Relaxed structures from a DFT study of an O vacancy in a stack of amorphous Al2O3 between Pt(111) electrodes

They can include metastable forms and reference structures, such as a clean host or a free molecule. Learned potentials proposed many of the starting structures, and made any amorphous part.

A periodic cell (Al58O86Pt75), relaxed in HSE06:
219
Lattice="10.0476 0 0 0.3865 10.0402 0 0.6893 0.0438 27.5804" pbc="T T T"
Pt 5.07 0.406 0.003
Pt 5.866 3.001 0.032
Pt 6.659 5.725 0.022
Pt 2.103 7.166 0.032
Pt 2.794 9.828 0.048
Pt 1.342 4.462 0.107
Pt 4.765 7.777 0.144
Pt 10.227 9.168 0.116
Pt 7.893 1.111 0.172
Pt 0.532 1.767 0.221
Pt 3.136 2.468 0.194
Pt 8.25 5.374 2.178
Pt 7.553 2.692 2.321
Pt 5.533 4.637 2.272
Pt 0.848 6.076 2.321
Pt 6.204 7.323 2.296
Pt 8.905 8.043 2.252
Pt 7.014 10.002 2.287
Pt 4.832 1.998 2.397
Pt 10.196 3.351 2.416
Pt 3.5 6.656 2.381
Pt 1.631 8.719 2.446
Pt 4.34 9.374 2.438
Pt 9.404 0.638 2.474
Pt 2.821 3.973 2.474
Pt 2.082 1.313 2.557
Pt 7.734 6.91 4.428
Pt 7.064 4.208 4.493
Pt 9.701 4.931 4.529
Pt 5.002 6.258 4.537
Pt 6.39 1.538 4.622
Pt 4.352 3.572 4.639
Pt 2.29 5.645 4.583
Pt 10.443 7.639 4.603
Pt 5.902 8.936 4.615
Pt 8.634 9.571 4.592
Pt 9.122 2.205 4.671
Pt 3.13 8.314 4.718
Pt 0.963 0.231 4.821
Pt 3.647 0.918 4.762
Pt 1.692 2.907 4.832
Pt 6.542 5.85 6.646
Pt 9.238 6.537 6.726
Pt 7.842 1.137 6.843
Pt 5.842 3.121 6.821
Pt 8.535 3.763 6.762
Pt 3.823 5.222 6.77
Pt 7.403 8.568 6.774
Pt 1.144 4.558 6.87
Pt 1.888 7.211 6.924
Pt 4.71 7.896 6.877
Pt 10.194 9.25 6.928
Pt 5.105 0.462 6.987
Pt 0.625 1.847 7.115
Pt 3.283 2.442 7.156
Pt 2.858 9.836 7.225
Pt 8.044 5.398 8.909
Pt 5.386 4.743 8.981
Pt 6.203 7.413 9.036
Pt 8.865 8.206 9.006
Pt 2.682 4.209 9.113
Pt 3.508 6.825 9.067
Pt 6.568 0.118 9.231
Pt 9.171 0.87 9.171
Pt 7.235 2.757 9.166
Pt 9.899 3.5 9.18
Pt 0.712 6.202 9.169
Pt 1.473 8.944 9.386
Pt 4.561 2.135 9.49
Pt 4.121 9.518 9.478
Pt 1.808 1.633 9.612
O 6.617 7.253 11.038
Al 3.522 5.476 11.197
Al 9.255 4.624 11.323
O 10.248 6.113 11.281
Al 6.492 8.969 11.301
O 1.216 8.87 11.395
O 4.947 2.183 11.539
O 2.003 1.525 11.672
O 4.809 9.376 11.788
O 7.556 4.649 11.918
O 5.114 4.974 11.94
Al 6.374 3.25 12.072
O 3.01 6.978 12.105
Al 1.267 7.238 12.083
O 2.715 4.243 12.221
O 10.016 3.484 12.42
Al 6.541 6.149 12.4
Al 0.988 0.238 12.508
Al 3.935 1.016 12.533
O 7.666 2.047 12.462
O 7.575 9.165 12.674
Al 1.606 3.148 13.093
Al 4.011 8.165 13.068
Al 4.169 4.064 13.249
O 9.886 9.764 13.336
O 3.027 9.866 13.382
Al 7.086 0.704 13.456
O 5.439 7.146 13.464
Al 8.991 2.583 13.594
O 7.997 6.565 13.572
Al 8.891 8.161 13.553
O 5.693 3.353 13.797
O 0.661 7.418 13.758
O 5.404 0.806 13.93
O 3.304 2.298 13.869
O 0.758 1.679 13.961
O 3.876 5.19 14.514
O 1.459 4.061 14.743
O 8.12 1.368 14.813
O 8.759 3.883 14.753
O 3.437 7.774 14.802
Al 2.27 0.873 14.871
Al 7.968 5.442 14.954
Al 5.054 2.187 15.082
Al 1.732 7.957 15.104
Al 9.418 0.108 15.15
Al 4.922 6.642 15.168
O 8.631 8.719 15.237
O 1.478 9.659 15.464
O 6.364 5.48 15.706
Al 2.843 4.585 15.806
O 3.789 0.817 15.975
Al 10.166 4.196 15.961
O 9.254 5.803 16.118
O 5.842 8.105 16.071
O 6.336 2.735 16.429
O 3.996 3.286 16.422
Al 7.47 8.661 16.535
O 1.412 7.287 16.738
Al 7.956 1.994 16.836
O 4.039 5.869 16.756
O 9.173 0.58 16.868
Al 5.492 4.41 16.871
Al 4.954 9.481 16.855
O 1.571 4.549 17.088
O 9.517 2.978 17.159
Al 9.842 6.828 17.378
O 6.67 10.013 17.39
Al 0.519 1.463 17.546
Al 3.147 1.98 17.506
Al 2.962 6.954 17.612
O 3.732 8.536 17.749
O 8.553 8.023 17.803
O 4.217 0.666 18.519
O 5.792 4.833 18.617
O 7.596 1.937 18.674
Al 1.531 4.573 18.848
O 10.001 5.839 18.782
Al 6.106 0.948 18.997
O 2.892 2.965 19.016
O 2.566 6.044 19.063
O 10.353 1.179 19.323
Al 3.871 9.184 19.448
Al 8.115 8.414 19.493
Al 9.077 2.488 19.789
Al 5.775 6.248 19.827
O 7.452 6.804 19.841
Al 6.322 3.737 19.947
O 4.561 7.498 19.965
O 2.174 8.651 19.953
O 5.394 2.275 20.134
O 10.565 3.744 20.098
O 8.048 3.991 20.086
Al 8.871 5.555 20.089
O 7.012 9.7 20.171
Al 3.603 2.054 20.416
O 9.39 9.078 20.445
Al 0.9 9.838 20.476
Al 2.787 6.967 20.577
O 3.565 0.248 20.927
O 5.775 5.021 21.156
O 8.608 1.615 21.286
O 2.258 5.512 21.534
O 9.492 6.132 21.545
Al 7.731 0.073 21.643
Al 1.272 4.008 21.701
O 2.668 2.779 21.758
O 1.122 0.053 22.162
O 3.184 7.635 22.215
Al 3.152 9.382 22.273
O 10.017 3.42 22.797
Al 8.886 7.027 22.846
O 8.617 8.841 22.834
Al 8.501 2.369 22.911
Al 6.159 5.186 22.897
O 7.038 1.131 23.128
Al 2.909 6.03 23.141
O 7.119 6.694 23.209
O 7.413 3.922 23.369
Al 3.08 2.858 23.501
O 4.714 2.635 23.679
O 2.161 4.408 23.763
O 4.614 5.579 23.754
Al 1.079 0.503 23.969
O 9.368 1.173 24.034
O 3.326 9.848 23.971
O 9.845 6.656 24.221
Al 5.971 1.775 24.427
O 1.765 2.08 24.448
Al 10.771 3.54 24.402
Al 9.073 9.594 24.387
O 2.58 6.833 24.721
O 10.777 9.122 24.817
Al 6.906 7.38 24.866
Al 7.782 4.205 25.117
O 5.189 7.85 25.101
Al 0.965 7.387 25.249
Al 4.177 6.351 25.404
O 7.978 8.663 25.421
Al 4.38 9.472 25.358
O 5.385 0.489 25.485
O 9.466 3.869 25.485
O 6.808 2.838 25.608
O 7.141 5.776 25.575
Pt 4.593 5.173 27.55
Pt 10.211 6.58 27.509
Pt 8.22 8.53 27.507
Pt 9.423 3.891 27.577

A periodic cell (Al58O87Pt75), relaxed in HSE06:
220
Lattice="10.0476 0 0 0.3865 10.0402 0 0.6893 0.0438 27.5804" pbc="T T T"
Pt 5.107 0.528 0.032
Pt 6.661 5.909 0.029
Pt 10.224 9.279 0.029
Pt 7.891 1.252 0.148
Pt 5.826 3.168 0.102
Pt 1.326 4.599 0.129
Pt 2.076 7.259 0.082
Pt 2.77 9.937 0.076
Pt 0.503 1.881 0.198
Pt 3.099 2.585 0.193
Pt 4.732 7.944 0.192
Pt 8.212 5.406 2.192
Pt 8.851 8.122 2.166
Pt 6.495 0.038 2.256
Pt 7.439 2.727 2.349
Pt 5.49 4.745 2.304
Pt 6.201 7.393 2.297
Pt 9.315 0.692 2.432
Pt 4.744 2.092 2.43
Pt 10.106 3.393 2.417
Pt 0.789 6.109 2.376
Pt 3.475 6.707 2.434
Pt 1.55 8.764 2.407
Pt 1.997 1.393 2.504
Pt 2.768 4.05 2.487
Pt 4.24 9.42 2.458
Pt 7.701 6.886 4.431
Pt 7.016 4.198 4.531
Pt 8.48 9.552 4.503
Pt 9.647 4.905 4.57
Pt 4.991 6.263 4.584
Pt 10.348 7.634 4.568
Pt 5.786 8.887 4.614
Pt 0.812 0.259 4.713
Pt 3.526 0.913 4.676
Pt 6.267 1.505 4.67
Pt 8.988 2.193 4.655
Pt 4.312 3.6 4.651
Pt 2.251 5.644 4.664
Pt 3.002 8.282 4.712
Pt 1.603 2.942 4.8
Pt 6.516 5.765 6.705
Pt 9.193 6.461 6.736
Pt 7.78 1.07 6.839
Pt 8.531 3.688 6.805
Pt 3.806 5.133 6.847
Pt 7.316 8.486 6.758
Pt 10.061 9.17 6.822
Pt 5.042 0.406 6.915
Pt 5.829 3.069 6.852
Pt 1.141 4.508 6.934
Pt 4.61 7.79 6.872
Pt 0.531 1.81 7.035
Pt 3.218 2.412 7.049
Pt 1.83 7.168 6.967
Pt 2.689 9.818 7.003
Pt 8.073 5.272 8.965
Pt 8.856 8.077 8.974
Pt 9.189 0.72 9.106
Pt 5.379 4.589 9.053
Pt 3.498 6.666 9.149
Pt 6.189 7.236 9.058
Pt 4.266 9.358 9.119
Pt 7.268 2.651 9.227
Pt 9.943 3.355 9.216
Pt 2.686 4.074 9.246
Pt 0.727 6.069 9.185
Pt 6.969 10.01 9.199
Pt 1.526 8.784 9.301
Pt 1.883 1.434 9.418
Pt 4.607 1.981 9.362
O 6.546 7.075 11.07
Al 9.265 4.571 11.275
O 10.301 6.028 11.282
O 1.246 8.814 11.324
Al 6.562 8.82 11.321
O 2.165 1.195 11.403
O 4.902 1.991 11.411
Al 3.54 5.203 11.354
Al 6.34 3.024 11.852
O 5.169 4.7 12.007
Al 1.352 7.194 11.991
O 5.024 9.29 12.038
O 7.625 4.44 12.103
O 3.074 6.814 12.075
Al 3.757 0.847 12.254
O 7.659 1.864 12.278
O 2.788 3.97 12.43
Al 1.097 0.209 12.498
O 9.93 3.49 12.506
Al 6.551 5.984 12.465
O 7.811 8.994 12.513
Al 4.076 8.049 13.085
Al 1.418 3.291 13.299
O 3.06 9.668 13.317
O 9.925 9.881 13.256
Al 7.694 0.494 13.397
Al 4.326 3.696 13.401
Al 8.453 3.017 13.464
O 5.443 6.94 13.507
Al 9.018 8.05 13.498
O 8.009 6.538 13.585
O 5.986 3.02 13.733
O 0.715 7.407 13.654
O 1.251 1.618 13.83
O 3.844 1.892 13.874
O 4.056 4.867 14.644
O 6.424 0.301 14.709
O 8.54 1.636 14.671
O 8.699 4.069 14.825
O 3.423 7.589 14.756
Al 2.473 0.834 14.943
O 1.46 4.132 14.853
Al 5.442 1.747 15.011
Al 1.751 7.928 15.046
Al 9.619 0.238 15.097
Al 7.936 5.602 15.075
O 8.861 8.764 15.123
Al 4.918 6.559 15.231
O 1.574 9.619 15.374
O 6.361 5.472 15.815
O 4.069 0.737 15.992
Al 10.127 4.304 16.006
Al 2.891 4.547 15.965
O 9.285 5.927 16.131
O 5.864 8.091 16.057
Al 7.429 9.008 16.133
O 6.381 2.688 16.398
O 1.879 1.622 16.68
O 4.007 3.344 16.735
O 1.388 7.371 16.721
O 9.186 0.654 16.816
Al 8.004 2.067 16.807
O 3.95 5.93 16.759
Al 5.521 4.306 16.883
Al 5.049 9.412 16.957
O 9.484 3.089 17.218
O 1.511 4.625 17.159
Al 9.781 7.056 17.309
O 6.744 10.005 17.471
Al 10.463 1.587 17.59
Al 3.367 1.931 17.585
Al 2.903 7.022 17.607
O 8.507 8.205 17.589
O 3.739 8.546 17.788
O 4.326 0.573 18.558
O 5.753 4.837 18.631
O 7.611 2.005 18.675
Al 1.214 4.912 18.832
O 9.847 6.046 18.755
Al 6.125 1.002 18.994
O 2.838 2.591 19.112
O 2.444 6.165 19.083
Al 8.025 8.554 19.227
O 10.308 1.281 19.331
Al 3.907 9.199 19.494
O 7.354 6.948 19.686
Al 9.024 2.601 19.803
Al 5.722 6.291 19.777
Al 6.285 3.798 19.994
O 4.503 7.507 20.018
O 2.183 8.731 19.958
O 10.537 3.847 20.052
O 8.013 4.109 20.091
Al 8.705 5.748 20.064
O 6.998 9.749 20.149
O 5.414 2.304 20.18
O 9.378 9.159 20.245
Al 0.917 9.899 20.421
Al 3.63 2.012 20.53
Al 2.748 7.023 20.61
O 3.619 0.232 21.008
O 5.768 5.119 21.166
O 8.478 1.706 21.313
Al 8.256 10.063 21.401
O 9.368 6.335 21.486
Al 1.296 4.018 21.637
O 2.213 5.558 21.559
O 2.686 2.832 21.815
O 1.087 0.128 22.128
O 3.09 7.685 22.25
Al 3.101 9.424 22.297
O 10.02 3.531 22.74
Al 8.832 7.179 22.841
O 8.628 8.998 22.755
Al 8.481 2.483 22.948
Al 6.121 5.317 22.913
Al 2.824 6.097 23.187
O 7.062 6.844 23.218
O 7.392 4.051 23.382
O 7.173 1.205 23.547
Al 3.099 2.967 23.555
O 4.745 2.731 23.666
O 2.158 4.486 23.846
O 4.567 5.695 23.779
Al 1.059 0.587 23.972
O 9.476 1.395 24.023
O 3.257 9.894 23.993
O 9.793 6.736 24.189
Al 8.861 9.945 24.288
Al 10.744 3.564 24.372
O 1.803 2.15 24.473
Al 5.94 1.938 24.575
O 2.506 6.954 24.758
O 10.63 9.271 24.789
Al 6.86 7.525 24.873
Al 7.779 4.364 25.121
O 5.139 7.97 25.141
Al 10.908 7.551 25.201
Al 4.117 6.474 25.417
O 7.91 8.845 25.359
Al 4.314 9.581 25.385
O 9.451 3.96 25.462
O 5.258 0.661 25.567
O 7.13 5.929 25.588
O 6.731 3.077 25.692
Pt 8.235 8.677 27.436
Pt 10.184 6.691 27.495
Pt 9.409 4.036 27.569
Pt 4.582 5.31 27.571
